Relaxed structures: amorphous SiO2/HfO2 with an oxide layer of 75% Ho and 25% Mo

Each slab has the added oxide between SiO2 below and HfO2 above. Learned potentials melted, quenched and relaxed it. DFT then relaxed only its middle, for up to 12 steps.

A slab (Hf24Ho6Mo2O111Si24), relaxed in r2SCAN:
167
Lattice="10.5 0 0 0 10.5 0 0 0 30" pbc="T T F"
O 2.996 5.014 5.287
O 5.246 6.572 5.628
O 5.366 3.873 5.688
Si 4.455 5.193 5.99
O 7.318 8.254 6.222
O 0.257 4.085 6.251
O 7.016 1.911 6.427
Si 1.819 4.564 6.354
O 10.146 8.079 6.576
Si 5.887 7.631 6.713
O 3.101 0.407 6.808
Si 5.922 2.995 6.948
O 2.465 3.141 6.876
O 1.563 6.036 7.018
O 4.772 8.794 6.965
Si 8.675 8.676 7.06
O 8.685 10.321 7.109
O 2.119 8.527 7.394
Si 8.118 1.306 7.461
Si 0.922 7.451 7.457
Si 3.418 9.474 7.541
Si 3.167 1.871 7.556
O 9.255 2.443 7.572
O 4.248 5.209 7.648
O 4.739 2.2 7.704
Si 10.026 3.853 7.705
O 6.521 4.073 8.039
O 9.201 5.213 8.105
O 6.17 6.789 8.086
O 8.483 7.932 8.486
Si 5.619 5.339 8.558
O 7.323 1.287 8.875
O 0.644 3.569 8.859
O 2.486 1.594 9.011
Si 9.276 6.598 9.004
O 0.328 7.123 8.95
O 3.622 9.763 9.144
Si 3.401 0.596 9.969
O 5.482 5.637 10.119
Si 6.505 0.802 10.195
O 4.898 1.113 10.276
O 6.596 9.678 10.44
Si 0.375 3.394 10.474
O 8.797 6.308 10.504
O 9.315 3.768 10.727
O 0.598 1.896 10.996
O 4.905 3.454 11.244
O 2.567 0.282 11.318
O 7.18 1.564 11.46
O 1.278 4.272 11.545
Si 5.593 4.862 11.529
Si 8.683 5.045 11.499
Si 6.055 9 11.829
O 4.574 8.426 11.906
O 7.176 4.796 11.957
Si 1.338 0.993 12.099
O 7.089 7.822 12.371
O 0.181 0.031 12.697
O 1.725 6.547 12.728
Si 0.859 5.225 12.85
O 9.682 5.297 12.794
O 4.711 5.454 12.781
O 6.175 10.211 12.944
Si 6.821 1.206 13.014
Ho 3.922 3.045 12.976
Ho 3.601 7.247 13.327
O 2.109 1.69 13.368
O 5.733 2.184 13.68
O 8.312 1.15 13.762
O 8.816 9.105 13.827
Si 9.529 0.035 13.852
Si 7.676 7.962 13.874
O 1.038 4.571 14.346
O 8.257 6.747 14.74
O 1.625 8.591 14.738
O 7.219 4.146 14.819
O 6.339 8.335 14.831
O 4.111 3.927 15
O 10.265 0.364 15.251
Ho 1.945 0.564 15.349
O 3.911 9.599 15.298
Ho 9.326 4.705 15.361
O 6.429 0.35 15.679
O 3.182 6.654 15.709
Si 5.502 9.533 15.666
Mo 5.77 4.096 15.754
Ho 2.331 4.392 16.24
Mo 2.164 8.047 16.287
O 9.092 2.623 16.365
Hf 8.159 0.812 16.593
O 1.706 2.302 16.55
O 5.687 5.633 16.688
Ho 7.504 7.472 16.819
O 8.677 9.361 16.881
O 5.809 2.86 16.968
O 0.435 4.599 17.131
O 8.622 5.691 17.101
O 0.748 7.311 17.075
O 5.643 8.813 17.12
O 1.747 9.701 17.161
Hf 0.095 2.586 17.85
O 3.489 4.357 18.242
Hf 10.396 9.281 18.172
O 7.242 1.169 18.319
O 9.818 0.711 18.362
O 3.55 7.556 18.419
O 4.483 0.569 18.543
Hf 9.986 5.726 18.607
O 9.131 7.65 18.675
Hf 4.866 5.824 18.752
O 9.245 3.874 18.857
Hf 5.289 2.289 19.048
O 6.354 7.182 19.026
Hf 4.961 9.26 19.009
O 6.158 4.345 19.241
O 1.217 2.851 19.448
O 1.018 8.725 19.658
O 1.284 5.808 19.763
Hf 8.053 0.651 20.134
Hf 2.515 4.044 20.138
O 6.65 9.523 20.058
Hf 2.431 7.555 20.204
Hf 7.861 7.815 20.245
Hf 7.853 3.846 20.264
O 6.602 2.138 20.513
O 3.951 2.668 20.503
O 8.738 5.824 20.512
O 3.9 5.833 20.561
O 3.848 8.999 20.641
O 9.099 9.409 20.613
O 9.109 2.259 20.729
O 2.633 0.577 22.31
O 7.884 0.577 22.299
O 2.634 4.055 22.308
O 7.885 4.054 22.3
O 2.646 7.565 22.305
O 7.897 7.565 22.295
O 5.162 0.567 22.505
O 10.414 0.567 22.505
O 5.163 4.06 22.504
O 10.414 4.06 22.506
O 5.173 7.564 22.493
O 10.425 7.564 22.496
Hf 4.046 2.314 22.796
Hf 9.297 2.313 22.789
Hf 4.058 5.813 22.787
Hf 9.31 5.812 22.782
Hf 4.057 9.315 22.788
Hf 9.31 9.314 22.78
Hf 1.388 0.565 23.896
Hf 6.641 0.566 23.888
Hf 1.389 4.06 23.895
Hf 6.641 4.06 23.888
Hf 1.395 7.562 23.889
Hf 6.647 7.563 23.881
O 7.943 9.317 24.25
O 0.24 2.313 24.319
O 2.684 2.316 24.277
O 5.493 2.315 24.317
O 7.934 2.315 24.268
O 0.251 5.816 24.313
O 2.692 5.813 24.259
O 5.502 5.818 24.309
O 7.942 5.812 24.251
O 0.25 9.31 24.312
O 2.691 9.316 24.261
O 5.503 9.311 24.311

A slab (Hf24Ho6Mo2O111Si24), relaxed in r2SCAN:
167
Lattice="10.5 0 0 0 10.5 0 0 0 30" pbc="T T F"
O 10.183 8.895 5.333
O 0.717 1.18 5.556
O 9.416 6.224 5.604
O 10.373 3.712 5.682
O 7.665 4.291 5.953
Si 0.645 10.102 6.028
O 4.187 0.811 6.051
O 5.076 3.48 6.096
Si 9.2 7.764 6.099
O 2.51 2.918 6.232
O 7.568 8.087 6.152
O 2.205 9.547 6.184
Si 9.216 4.729 6.258
Si 0.905 2.618 6.358
O 4.89 8.663 6.506
Si 3.995 2.358 6.625
Si 6.223 4.49 6.701
O 5.842 6.102 6.663
Si 3.746 9.859 6.724
Si 6.169 7.696 6.961
O 10.27 10.38 7.361
O 9.73 7.758 7.634
O 9.373 4.705 7.888
O 0.59 2.769 7.978
O 4.166 2.169 8.245
O 6.368 3.982 8.229
O 3.679 10.112 8.344
Si 9.988 9.17 8.375
O 6.127 0.39 8.526
O 6.428 7.874 8.585
Si 10.389 3.931 8.9
Si 4.596 0.791 9.007
O 0.977 9.071 8.995
O 8.571 9.499 9.052
O 8.382 1.534 9.28
Si 7.507 0.175 9.378
O 1.026 4.987 9.427
Si 6.243 4.32 9.794
O 6.876 5.763 10.036
Si 6.631 7.346 10.147
O 9.738 3.436 10.271
O 4.729 4.166 10.336
O 4.306 0.783 10.595
Si 8.482 2.503 10.567
Si 1.217 8.806 10.567
O 7.093 3.29 10.699
Si 1.34 5.743 10.813
O 6.964 0.043 10.904
O 0.848 7.254 10.889
O 2.784 9.05 10.894
O 7.892 7.944 10.992
O 5.326 7.55 11.122
O 2.919 5.772 11.202
O 0.271 9.752 11.388
Si 3.83 4.5 11.63
Si 3.551 10.247 11.636
O 2.691 3.304 11.932
O 8.694 1.686 11.955
O 0.589 4.975 12.068
Si 7.476 0.62 12.344
O 2.672 0.665 12.607
Si 8.167 8.289 12.586
O 4.655 9.566 12.63
Si 5.235 8.02 12.705
Si 1.411 3.77 12.906
O 4.631 4.422 13.023
O 8.397 9.911 12.962
Ho 0.355 0.493 13.053
O 6.317 1.308 13.167
O 9.396 7.498 13.163
O 6.735 7.994 13.297
O 0.507 2.582 13.364
Ho 4.389 2.089 13.46
O 4.285 7.327 13.788
O 1.965 4.675 14.112
Ho 0.43 6.437 14.065
O 1.094 10.156 14.822
Ho 3.865 5.494 15.01
O 2.141 7.193 15.142
O 3.73 0.788 15.169
Ho 3.099 9.136 15.245
O 4.723 3.171 15.462
O 10.168 6.717 16.051
O 7.315 7.26 16.534
O 8.906 1.376 16.585
Mo 4.208 1.874 16.609
O 8.576 4.279 16.64
Ho 0.626 0.734 16.67
O 2.415 5.178 16.732
O 2.29 2.181 16.801
O 4.847 8.625 16.805
O 5.105 5.906 16.903
O 5.49 0.814 17.119
Hf 1.436 6.884 17.078
O 1.853 9.073 17.136
Si 5.822 7.336 17.164
Hf 8.741 6.23 17.426
Mo 8.757 2.797 17.613
O 0.136 2.926 17.725
O 4.078 2.917 18.215
Hf 1.994 3.825 18.161
O 7.003 2.753 18.308
O 0.278 5.596 18.376
O 0.526 0.317 18.737
O 3.536 0.42 18.698
O 7.281 5.361 18.776
O 6.069 7.745 18.791
Hf 5.291 9.752 18.764
O 2.123 7.27 18.924
Hf 5.504 4.325 19.006
O 8.903 7.423 19.037
O 7.098 10.476 18.995
O 3.611 5.041 19.128
Hf 2.016 9.386 19.239
O 9.039 2.559 19.558
O 1.885 2.784 19.946
O 3.895 8.643 19.931
Hf 7.23 1.474 20.212
Hf 0.195 6.721 20.235
Hf 7.375 6.744 20.231
Hf 0.176 1.459 20.306
Hf 3.682 1.716 20.31
Hf 3.565 6.663 20.313
O 0.555 8.607 20.311
O 5.456 2.917 20.412
O 5.323 0.381 20.721
O 5.505 5.773 20.686
O 2.028 0.382 20.85
O 8.949 0.508 20.901
O 1.868 5.741 20.911
O 8.971 5.723 20.893
O 0.187 1.607 22.464
O 3.681 1.605 22.462
O 7.181 1.602 22.463
O 0.192 6.856 22.462
O 3.68 6.854 22.461
O 7.184 6.851 22.459
O 0.181 4.327 22.656
O 3.678 4.327 22.659
O 7.18 4.324 22.656
O 0.183 9.577 22.661
O 3.682 9.577 22.662
O 7.181 9.574 22.656
Hf 1.932 0.192 22.949
Hf 5.431 0.19 22.947
Hf 8.931 0.189 22.948
Hf 1.93 5.444 22.945
Hf 5.429 5.439 22.941
Hf 8.93 5.439 22.943
Hf 0.181 2.856 24.048
Hf 3.677 2.854 24.048
Hf 7.178 2.853 24.047
Hf 0.184 8.105 24.05
Hf 3.682 8.103 24.048
Hf 7.181 8.101 24.046
O 1.931 1.562 24.421
O 5.429 1.557 24.421
O 8.927 1.558 24.419
O 1.931 6.81 24.421
O 5.432 6.806 24.414
O 8.932 6.808 24.415
O 1.927 4.004 24.474
O 5.429 3.999 24.469
O 8.929 4 24.47
O 5.433 9.247 24.473
O 8.93 9.249 24.473
O 1.933 9.253 24.478

A slab (Hf24Ho6Mo2O111Si24), relaxed in r2SCAN:
167
Lattice="10.5 0 0 0 10.5 0 0 0 29" pbc="T T F"
O 1.71 0.561 5.016
O 2.025 3.406 5.144
O 2.77 6.049 5.406
O 9.518 6.581 5.396
O 8.828 3.955 5.455
O 4.935 7.755 5.519
O 2.35 8.626 5.524
O 10.242 9.147 5.49
Si 1.447 2 5.737
O 10.325 1.927 5.86
Si 1.227 9.735 5.859
O 7.623 1.511 5.965
Si 3.375 7.465 5.974
Si 2.111 4.739 6.12
O 7.717 8.217 6.07
Si 8.882 2.516 6.232
Si 9.522 5.212 6.238
Si 9.323 7.994 6.178
Si 6.15 8.318 6.49
O 0.576 4.932 6.618
O 5.924 9.937 6.583
Si 6.875 0.625 7.131
O 2.175 1.933 7.194
O 3.033 4.495 7.415
O 1.116 10.161 7.449
O 8.635 5.38 7.606
O 3.365 7.484 7.6
O 9.944 7.774 7.684
O 8.842 2.826 7.829
O 5.944 7.46 7.87
O 8.086 10.448 7.976
O 5.98 1.523 8.123
Si 1.67 0.915 8.347
Si 8.258 4.146 8.581
Si 4.543 7.228 8.689
O 6.67 3.954 8.804
Si 3.261 4.429 8.996
O 0.657 1.851 9.241
Si 5.751 2.689 9.207
O 2.735 0.165 9.332
O 4.2 3.116 9.28
Si 9.932 7.915 9.286
O 4.16 5.778 9.367
Si 8.402 10.301 9.562
O 9.515 4.137 9.687
O 1.797 4.188 9.668
O 4.347 8.471 9.736
O 9.826 9.511 9.666
O 0.812 7.234 9.783
Si 0.426 3.319 9.965
O 8.717 7.239 10.153
O 8.352 1.213 10.315
O 7.281 9.374 10.301
Si 3.4 9.625 10.425
O 6.164 2.254 10.719
Si 1.462 7.38 11.248
Si 7.76 8.083 11.191
O 2.3 8.747 11.28
O 4.101 0.047 11.524
O 0.367 3.07 11.578
O 6.454 7.172 11.552
Si 7.629 1.842 11.661
O 2.241 6.042 11.684
O 4.056 4.039 11.899
O 8.168 3.373 11.975
Ho 4.618 1.938 12.234
O 0.247 7.514 12.326
Si 3.404 5.323 12.524
Si 9.623 2.898 12.614
O 8.389 8.611 12.583
O 9.114 1.316 12.711
O 6.638 1.225 12.86
O 4.325 6.574 13.033
Si 5.909 6.964 13.059
O 9.965 3.535 14.03
O 2.784 4.736 13.994
O 6.741 5.924 13.958
O 5.955 8.294 14.034
Ho 7.96 10.238 13.957
Mo 0.003 7.94 14.103
O 4.653 2.625 14.412
O 10.184 9.627 14.446
O 1.613 7.599 14.696
O 2.081 2.107 14.933
O 9.293 6.988 14.982
Mo 3.175 3.457 15.198
Ho 3.837 8.482 15.236
Ho 6.668 3.038 15.526
O 8.331 1.485 15.588
Hf 7.142 7.136 15.568
Ho 10.378 2.436 15.733
O 7.776 9.063 15.905
O 4.947 10.199 15.955
O 5.111 6.979 16.199
O 7.551 4.84 16.275
O 2.264 9.623 16.306
O 4.622 4.088 16.368
O 1.917 4.109 16.483
Ho 8.197 0.058 17.4
O 6.492 1.801 17.518
O 9.813 3.579 17.498
O 10.405 0.961 17.626
Hf 4.905 0.381 17.712
O 3.14 1.585 17.704
Hf 4.96 5.618 17.707
O 2.988 6.706 17.706
O 7.093 6.826 17.717
O 10.232 6.225 17.932
Hf 1.738 10.487 17.879
Hf 8.415 5.091 18.083
Hf 1.569 5.222 18.097
O 6.344 9.71 18.535
O 6.361 4.438 18.671
O 3.612 9.66 18.748
O 3.536 4.48 18.784
O 8.769 8.913 18.865
O 1.206 8.886 19.007
Hf 10.126 2.42 19.218
Hf 3.074 7.863 19.337
Hf 6.933 8 19.311
Hf 6.801 2.631 19.399
Hf 3.044 2.663 19.407
O 1.22 3.731 19.392
Hf 10.178 7.648 19.369
O 8.56 3.748 19.618
O 4.995 6.97 19.576
O 8.383 1.253 19.694
O 1.456 1.265 19.822
O 4.933 1.686 19.784
O 1.501 6.504 19.881
O 8.429 6.518 19.875
O 3.191 2.498 21.48
O 6.691 2.505 21.485
O 10.185 2.502 21.474
O 3.199 7.746 21.475
O 10.19 7.748 21.47
O 6.706 7.753 21.479
O 3.196 5.219 21.676
O 6.695 5.226 21.682
O 10.195 5.22 21.672
O 3.198 10.471 21.667
O 6.696 10.475 21.674
O 10.192 10.474 21.664
Hf 1.444 1.087 21.953
Hf 4.946 1.09 21.966
Hf 8.444 1.094 21.959
Hf 1.445 6.333 21.957
Hf 4.946 6.337 21.964
Hf 8.448 6.341 21.961
Hf 3.192 3.748 23.067
Hf 10.191 3.749 23.064
Hf 6.693 3.755 23.072
Hf 3.197 9 23.058
Hf 6.701 9.003 23.064
Hf 10.196 9.002 23.054
O 1.436 2.453 23.428
O 4.939 2.455 23.441
O 8.444 2.46 23.437
O 1.445 7.705 23.423
O 4.951 7.706 23.434
O 8.456 7.709 23.436
O 1.443 4.896 23.491
O 4.94 4.899 23.496
O 8.445 4.903 23.492
O 1.447 10.147 23.478
O 4.946 10.147 23.488
O 8.449 10.153 23.486

A slab (Hf24Ho6Mo2O111Si24), relaxed in r2SCAN:
167
Lattice="10.5 0 0 0 10.5 0 0 0 30" pbc="T T F"
O 8.546 9.016 5.416
O 9.991 1.163 5.613
O 8.214 6.169 5.646
O 1.482 3.083 6.042
O 9.409 3.753 6.059
O 6.736 4.058 6.242
Si 7.879 7.685 6.18
Si 9.007 10.452 6.168
O 2.165 5.665 6.325
O 6.249 7.796 6.335
O 7.59 0.715 6.385
Si 10.462 2.546 6.402
Si 8.198 4.75 6.489
O 3.49 7.952 6.629
O 4.088 3.887 6.662
Si 2.477 4.132 6.81
O 5.176 10.099 6.851
Si 4.969 8.501 7.073
Si 2.273 7.023 7.223
Si 5.566 3.624 7.291
O 0.841 7.789 7.273
Si 6.334 0.602 7.403
O 9.816 9.944 7.493
O 5.664 2.043 7.603
O 8.616 7.689 7.618
O 10.492 2.224 7.985
Si 10.016 8.405 7.994
O 8.33 4.993 8.106
O 2.137 4.033 8.395
O 5.89 4.426 8.69
O 2.608 6.528 8.748
O 4.992 8.235 8.662
O 6.987 0.029 8.768
O 1.678 0.671 9.403
Si 0.362 1.625 9.404
Si 7.31 4.896 9.37
Si 2.487 5.138 9.546
O 10.071 8.482 9.59
O 9.609 0.717 9.836
O 2.962 9.076 10.107
Si 4.464 8.473 10.166
O 7.668 3.61 10.303
O 3.838 4.718 10.336
O 7.372 6.148 10.428
Si 6.832 10.371 10.388
Si 9.722 9.764 10.531
O 0.569 2.688 10.577
O 1.333 5.144 10.687
Si 2.031 10.237 10.694
O 5.565 9.472 10.797
O 6.542 1.313 10.991
O 4.383 7.169 11.102
O 8.176 9.691 11.057
O 0.605 9.811 11.415
Si 6.92 2.775 11.477
Si 1.137 3.788 11.582
O 2.862 0.54 11.819
Si 4.044 4.158 11.836
O 5.487 3.451 11.907
Si 7.619 6.43 12.046
O 2.638 3.372 12.148
O 8.658 7.628 12.408
O 8.034 2.639 12.655
O 0.036 4.025 12.718
Si 4.64 7.006 12.713
O 8.206 5.147 12.81
O 6.25 6.806 12.807
O 4.065 5.365 13.017
Si 9.006 3.815 13.243
Mo 2.444 0.81 13.632
O 3.936 8.062 13.599
O 6.787 9.714 13.643
Mo 8.3 8.982 13.74
O 1.042 1.81 13.888
O 9.519 10.233 13.921
O 3.848 1.394 14.437
O 2.034 9.812 14.428
O 9.125 3.576 14.822
Si 3.99 4.821 14.877
O 5.258 3.872 15.023
O 2.708 3.892 15.097
O 8.477 8.154 15.301
O 3.951 6.199 15.586
Ho 0.706 3.458 15.792
Ho 3.406 8.21 15.78
Ho 7.164 3.385 15.966
Ho 0.234 10.286 15.978
O 1.41 1.511 16.541
O 0.387 5.382 16.546
O 6.106 1.743 16.597
Ho 3.969 2.291 16.582
O 1.303 8.649 16.628
O 5.157 8.93 16.647
O 7.229 5.326 16.723
Ho 8.999 6.505 16.654
O 10.03 10.458 18.021
O 4.322 0.821 18.121
O 10.29 3.331 18.103
O 2.336 3.442 18.213
O 5 3.579 18.191
O 7.549 3.3 18.321
O 7.691 7.244 18.286
Hf 6.114 8.639 18.286
O 5.111 6.806 18.38
O 2.321 6.905 18.395
O 10.237 6.983 18.393
O 7.213 10.409 18.465
Hf 0.992 5.212 18.582
Hf 6.265 5.202 18.634
Hf 0.998 1.679 18.654
Hf 6.192 1.687 18.671
Hf 1.064 8.611 18.716
O 2.021 10.397 18.653
O 4.733 8.897 19.731
Hf 8.932 3.372 19.834
Hf 8.77 10.415 19.842
Hf 3.6 0.095 19.891
Hf 3.671 3.499 19.898
Hf 3.696 6.937 19.889
O 10.025 1.633 20.049
O 10.031 5.121 19.984
Hf 8.867 7.066 19.961
O 10.049 8.798 20.1
O 4.814 5.161 20.195
O 7.529 5.258 20.236
O 7.548 1.701 20.34
O 2.251 1.829 20.313
O 4.851 1.81 20.275
O 2.269 5.174 20.294
O 2.308 8.587 20.378
O 7.531 8.682 20.389
O 3.422 3.463 22.006
O 8.672 3.464 22.013
O 3.424 6.961 22.004
O 8.675 6.96 22.011
O 3.423 10.459 22.004
O 8.676 10.461 22.013
O 0.894 3.465 22.201
O 6.147 3.467 22.204
O 0.897 6.965 22.203
O 6.148 6.967 22.206
O 0.896 10.466 22.204
O 6.148 10.468 22.203
Hf 2.01 1.717 22.488
Hf 7.262 1.717 22.495
Hf 2.011 5.215 22.489
Hf 7.263 5.216 22.497
Hf 2.012 8.715 22.489
Hf 7.263 8.717 22.497
Hf 4.675 3.465 23.59
Hf 9.928 3.465 23.595
Hf 4.675 6.965 23.591
Hf 9.927 6.965 23.595
Hf 4.675 10.465 23.589
Hf 9.928 10.465 23.596
O 0.573 1.716 24.017
O 3.38 1.714 23.959
O 5.821 1.716 24.017
O 8.632 1.717 23.968
O 0.575 5.214 24.015
O 3.382 5.217 23.96
O 5.822 5.215 24.018
O 8.633 5.217 23.971
O 0.574 8.716 24.016
O 3.382 8.713 23.962
O 5.822 8.718 24.017
O 8.634 8.713 23.97

A slab (Hf24Ho6Mo2O111Si24), relaxed in r2SCAN:
167
Lattice="10.5 0 0 0 10.5 0 0 0 30" pbc="T T F"
O 1.194 2.421 5.446
O 9.444 0.815 5.805
O 1.853 4.984 5.828
O 3.773 2.955 5.871
O 1.628 7.661 5.923
O 3.962 6.274 6.15
O 5.391 8.342 6.08
O 7.312 9.922 6.104
O 5.031 0.62 6.22
Si 2.246 3.444 6.163
O 1.341 10.381 6.224
Si 0.433 1.247 6.268
O 9.752 8.802 6.394
Si 2.404 6.354 6.519
O 6.418 5.698 6.651
Si 0.856 8.887 6.662
Si 5.823 9.786 6.693
Si 8.786 10.09 6.657
Si 4.861 2.137 6.778
O 6.269 3.005 6.79
Si 5.295 6.881 6.793
Si 6.443 4.4 7.643
O 0.125 1.775 7.771
O 2.088 3.343 7.762
O 2.34 6.485 8.148
O 4.353 1.982 8.329
O 1.108 8.76 8.259
O 5.719 9.681 8.322
O 8.699 10.322 8.273
O 5.27 7.155 8.395
O 5.158 4.375 8.638
O 7.704 4.504 8.674
Si 0.986 2.712 8.751
Si 1.553 7.498 9.161
O 7.568 8.191 9.338
Si 5.941 8.342 9.251
Si 4.426 3.168 9.449
O 0.121 3.906 9.398
O 0.335 6.602 9.689
Si 8.409 9.555 9.694
O 1.656 1.746 9.811
O 3.17 3.909 10.176
Si 7.785 4.739 10.289
Si 0.135 5.178 10.396
O 2.443 7.99 10.437
O 9.788 9.212 10.48
O 5.164 2.468 10.722
O 5.271 8.058 10.695
O 6.709 5.858 10.756
O 7.49 10.261 10.849
O 9.14 5.284 10.947
O 7.566 3.304 10.991
Si 1.708 1.239 11.326
O 2.69 10.476 11.271
O 1.216 4.915 11.568
Si 6.2 7.089 11.645
Si 2.544 3.995 11.677
O 0.234 0.782 11.785
Si 6.361 2.611 11.786
Si 2.499 8.945 11.766
Si 10.216 9.76 11.955
O 2.205 2.498 12.22
O 6.974 8.265 12.443
O 0.953 8.796 12.452
O 6.785 1.276 12.576
Si 7.358 10.059 12.551
O 3.528 4.67 12.724
O 5.478 6.319 12.923
O 5.924 3.618 13.038
O 3.494 8.737 12.989
O 8.972 9.82 12.989
Si 4.915 4.847 13.506
O 1.748 0.25 14.057
O 6.681 9.974 14.084
Ho 5.317 8.225 14.205
O 8.033 6.34 14.369
O 3.394 7.017 14.695
O 8.624 1.53 14.816
O 4.182 1.686 14.791
Ho 6.52 1.94 14.904
Ho 1.899 8.528 14.937
O 4.807 4.801 15.091
Mo 2.523 1.294 15.241
O 10.245 7.926 15.316
O 10.144 4.857 15.564
Mo 9.251 6.37 15.574
O 1.571 2.698 15.726
Ho 8.66 10.105 15.723
Ho 9.608 2.72 16.236
O 7.393 3.626 16.215
O 5.561 7.518 16.209
Hf 4.041 6.227 16.38
O 6.775 0.525 16.472
O 2.585 0.049 16.553
O 10.372 0.601 16.634
O 2.444 7.608 16.891
O 8.421 6.484 17.15
O 3.16 5.146 17.965
O 8.091 9.427 18.005
Hf 6.841 3.848 18.062
O 5.656 5.595 18.11
Hf 1.193 0.55 18.195
O 8.148 2.132 18.183
Ho 6.733 7.611 18.183
O 5.519 2.321 18.254
O 0.213 2.59 18.256
O 0.183 9.154 18.288
Hf 6.733 0.493 18.441
O 5.43 9.366 18.359
O 0.553 5.814 18.482
Hf 1.541 7.711 18.649
O 2.64 2.057 18.723
Hf 1.667 3.993 18.804
O 2.506 9.672 19.115
O 8.324 4.322 19.404
Hf 9.283 9.273 19.749
Hf 9.355 2.28 19.799
Hf 4.347 5.648 19.768
O 3.11 7.287 19.806
O 8.315 7.448 19.772
Hf 4.272 2.386 19.855
Hf 9.55 5.863 19.864
Hf 4.231 9.11 19.878
O 8.129 0.493 20.071
O 0.202 0.635 20.093
O 5.542 7.43 20.244
O 5.203 0.558 20.264
O 5.581 3.987 20.274
O 3.018 4.091 20.266
O 0.241 4.006 20.357
O 0.278 7.595 20.369
O 4.339 2.277 21.955
O 9.59 2.279 21.954
O 4.338 5.78 21.954
O 9.588 5.78 21.953
O 4.338 9.278 21.953
O 9.589 9.281 21.952
O 1.617 2.272 22.15
O 1.617 5.77 22.149
O 1.617 9.272 22.149
O 6.867 9.272 22.149
O 6.867 2.273 22.151
O 6.867 5.771 22.152
Hf 0.503 0.522 22.438
Hf 5.754 0.521 22.437
Hf 0.504 4.021 22.438
Hf 5.754 4.023 22.439
Hf 0.505 7.522 22.436
Hf 5.754 7.522 22.438
Hf 3.09 2.271 23.54
Hf 8.341 2.272 23.539
Hf 3.089 5.771 23.539
Hf 8.341 5.772 23.538
Hf 3.09 9.27 23.538
Hf 8.34 9.271 23.538
O 4.386 0.523 23.91
O 9.636 0.526 23.911
O 4.385 4.026 23.911
O 9.636 4.027 23.908
O 4.385 7.526 23.911
O 9.636 7.527 23.909
O 1.945 0.521 23.964
O 7.195 0.522 23.962
O 1.944 4.02 23.964
O 7.195 4.021 23.966
O 1.944 7.52 23.962
O 7.195 7.521 23.963
